Relaxed surfaces of NiTa2O6 (P42/mnm)

Miller indices refer to the conventional cell with roughly a = 4.7 Å, c = 9.1 Å. A slab's termination, or an adsorbate's site, needn't be the most stable one. Unless it was free, the lattice is the bulk crystal's, which may come from another functional.

A (110) slab with H added as an adsorbate (1 H, 12 Ni, 72 O and 24 Ta atoms), relaxed in RPBE with the first 72 atoms held:
109
Lattice="9.1683 0 0 0 13.6534 0 0 0 24.5092" pbc="T T F"
O 1.563 3.412 6.301
O 4.584 3.414 6.283
O 7.606 3.412 6.301
O 1.563 10.239 6.301
O 4.584 10.241 6.283
O 7.606 10.239 6.301
O 0 1.238 7.413
O 2.951 1.31 7.397
O 6.217 1.31 7.397
Ta 3.014 3.413 7.431
Ta 6.154 3.413 7.431
O 2.95 5.517 7.399
O 6.218 5.517 7.399
O 0 5.592 7.41
O 0 8.064 7.413
O 2.951 8.136 7.397
O 6.217 8.136 7.397
Ta 3.014 10.24 7.431
Ta 6.154 10.24 7.431
O 2.95 12.343 7.398
O 6.218 12.343 7.398
O 0 12.418 7.41
Ni 0 3.411 7.469
Ni 0 10.237 7.469
Ni 4.584 0.001 7.617
Ni 4.584 6.827 7.617
Ta 1.562 0 7.747
Ta 7.606 0 7.747
Ta 1.562 6.827 7.747
Ta 7.606 6.827 7.747
O 4.584 3.412 8.886
O 4.584 10.239 8.886
O 1.686 3.413 9.018
O 7.483 3.413 9.018
O 1.686 10.24 9.018
O 7.483 10.24 9.018
O 1.558 0 9.624
O 7.61 0 9.624
O 1.558 6.827 9.624
O 7.61 6.827 9.624
O 4.584 -0.001 9.707
O 4.584 6.826 9.707
Ni 0 -0.001 11.005
Ta 3.092 -0.001 11.005
Ta 6.076 -0.001 11.005
O 2.962 1.956 11.005
O 6.207 1.956 11.005
O 0 2.118 11.004
Ta 1.556 3.412 11.005
Ni 4.584 3.412 11.006
Ta 7.613 3.412 11.005
O 0 4.708 11.004
O 2.961 4.87 11.005
O 6.208 4.87 11.005
Ni 0 6.826 11.005
Ta 3.092 6.826 11.005
Ta 6.076 6.826 11.005
O 2.962 8.783 11.005
O 6.207 8.783 11.005
O 0 8.945 11.004
Ta 1.556 10.239 11.005
Ni 4.584 10.239 11.006
Ta 7.613 10.239 11.005
O 0 11.535 11.004
O 2.961 11.696 11.005
O 6.208 11.696 11.005
O 4.584 -0.001 12.304
O 4.584 6.826 12.304
O 1.558 0 12.385
O 7.61 0 12.385
O 1.558 6.827 12.385
O 7.61 6.827 12.385
O 1.685 3.412 12.996
O 7.475 3.412 13
O 7.513 10.239 13.047
O 4.58 3.412 13.133
O 1.678 10.238 13.051
O 4.647 10.238 13.116
Ta 1.548 0.016 14.259
Ta 1.548 6.808 14.259
Ta 7.589 6.832 14.257
Ta 7.589 13.645 14.257
Ni 4.567 6.834 14.433
Ta 6.009 10.239 14.442
Ni 4.567 13.644 14.431
Ni 9.156 3.413 14.511
Ni 9.139 10.239 14.494
O 9.149 1.221 14.595
O 2.939 1.299 14.627
O 6.213 1.292 14.635
Ta 3.005 3.412 14.587
Ta 6.152 3.412 14.59
O 2.939 5.524 14.627
O 6.214 5.532 14.634
O 9.149 5.602 14.594
O 9.152 8.072 14.608
O 6.213 8.181 14.601
O 6.212 12.297 14.601
O 9.152 12.404 14.607
O 2.895 8.159 14.656
Ta 2.855 10.239 14.693
O 2.895 12.318 14.655
O 1.559 3.411 15.717
O 4.577 3.412 15.736
O 7.592 3.411 15.726
O 4.538 10.238 15.711
O 7.581 10.24 15.797
O 1.482 10.238 15.866
H 7.778 10.232 16.742

A (110) slab (12 Ni, 72 O and 24 Ta atoms), relaxed in RPBE with the first 72 atoms held:
108
Lattice="9.1683 0 0 0 13.6534 0 0 0 24.5092" pbc="T T F"
O 1.563 3.412 6.301
O 4.584 3.414 6.283
O 7.606 3.412 6.301
O 1.563 10.239 6.301
O 4.584 10.241 6.283
O 7.606 10.239 6.301
O 0 1.238 7.413
O 2.951 1.31 7.397
O 6.217 1.31 7.397
Ta 3.014 3.413 7.431
Ta 6.154 3.413 7.431
O 2.95 5.517 7.399
O 6.218 5.517 7.399
O 0 5.592 7.41
O 0 8.064 7.413
O 2.951 8.136 7.397
O 6.217 8.136 7.397
Ta 3.014 10.24 7.431
Ta 6.154 10.24 7.431
O 2.95 12.343 7.398
O 6.218 12.343 7.398
O 0 12.418 7.41
Ni 0 3.411 7.469
Ni 0 10.237 7.469
Ni 4.584 0.001 7.617
Ni 4.584 6.827 7.617
Ta 1.562 0 7.747
Ta 7.606 0 7.747
Ta 1.562 6.827 7.747
Ta 7.606 6.827 7.747
O 4.584 3.412 8.886
O 4.584 10.239 8.886
O 1.686 3.413 9.018
O 7.483 3.413 9.018
O 1.686 10.24 9.018
O 7.483 10.24 9.018
O 1.558 0 9.624
O 7.61 0 9.624
O 1.558 6.827 9.624
O 7.61 6.827 9.624
O 4.584 -0.001 9.707
O 4.584 6.826 9.707
Ni 0 -0.001 11.005
Ta 3.092 -0.001 11.005
Ta 6.076 -0.001 11.005
O 2.962 1.956 11.005
O 6.207 1.956 11.005
O 0 2.118 11.004
Ta 1.556 3.412 11.005
Ni 4.584 3.412 11.006
Ta 7.613 3.412 11.005
O 0 4.708 11.004
O 2.961 4.87 11.005
O 6.208 4.87 11.005
Ni 0 6.826 11.005
Ta 3.092 6.826 11.005
Ta 6.076 6.826 11.005
O 2.962 8.783 11.005
O 6.207 8.783 11.005
O 0 8.945 11.004
Ta 1.556 10.239 11.005
Ni 4.584 10.239 11.006
Ta 7.613 10.239 11.005
O 0 11.535 11.004
O 2.961 11.696 11.005
O 6.208 11.696 11.005
O 4.584 -0.001 12.304
O 4.584 6.826 12.304
O 1.558 0 12.385
O 7.61 0 12.385
O 1.558 6.827 12.385
O 7.61 6.827 12.385
O 1.688 3.412 12.988
O 7.482 3.412 12.989
O 1.686 10.239 12.989
O 7.481 10.239 12.989
O 4.585 3.412 13.122
O 4.584 10.238 13.121
Ta 1.561 0 14.263
Ta 1.561 6.824 14.263
Ta 7.608 6.826 14.263
Ta 7.608 13.652 14.263
Ni 4.584 -0.001 14.383
Ni 4.585 6.827 14.384
Ni 0.001 3.413 14.532
Ni 9.167 10.24 14.535
O 0 1.237 14.595
O 2.955 1.306 14.61
O 6.217 1.306 14.612
Ta 3.016 3.412 14.579
Ta 6.158 3.412 14.581
O 2.954 5.518 14.609
O 6.217 5.518 14.611
O 0.001 5.588 14.595
O 0 8.061 14.599
O 2.952 8.133 14.611
O 6.214 8.133 14.609
Ta 3.011 10.239 14.58
Ta 6.153 10.239 14.579
O 2.951 12.345 14.61
O 6.215 12.345 14.607
O 0 12.417 14.599
O 1.568 3.412 15.71
O 4.586 3.413 15.726
O 7.603 3.412 15.713
O 1.566 10.238 15.714
O 4.583 10.24 15.725
O 7.599 10.239 15.712
